Relaxed surfaces of PtNi2Co3 (C2)

Miller indices refer to the conventional cell with roughly a = 4.4 Å, b = 7.6 Å, c = 8.2 Å, beta = 89.3°. A slab's termination, or an adsorbate's site, needn't be the most stable one. Unless it was free, the lattice is the bulk crystal's, which may come from another functional.

A (001) slab (12 Co, 8 Ni and 4 Pt atoms, net moment 30.1 μB), relaxed in r2SCAN:
24
Lattice="4.4105 0 0 -2.2052 3.8224 0 0 0 28.488" pbc="T T F"
Pt 3.617 0.007 7.082
Ni 1.413 1.273 7.175
Co -0.8 2.554 7.193
Co 0.704 0.002 9.169
Co 2.883 1.312 9.157
Ni 0.686 2.55 9.154
Co 3.636 0.006 11.095
Co 1.479 1.317 11.096
Ni -0.733 2.54 11.113
Co 0.724 2.558 13.134
Pt 0.738 0.02 13.16
Ni 2.927 1.301 13.155
Pt 3.551 0.02 15.328
Ni 1.362 1.301 15.333
Co -0.846 2.558 15.354
Co 0.652 0.006 17.393
Co 2.81 1.317 17.392
Ni 0.611 2.54 17.375
Co 3.585 0.002 19.319
Co 1.405 1.312 19.331
Ni -0.807 2.55 19.334
Ni 2.876 1.273 21.313
Co 0.679 2.554 21.295
Pt 0.672 0.007 21.406
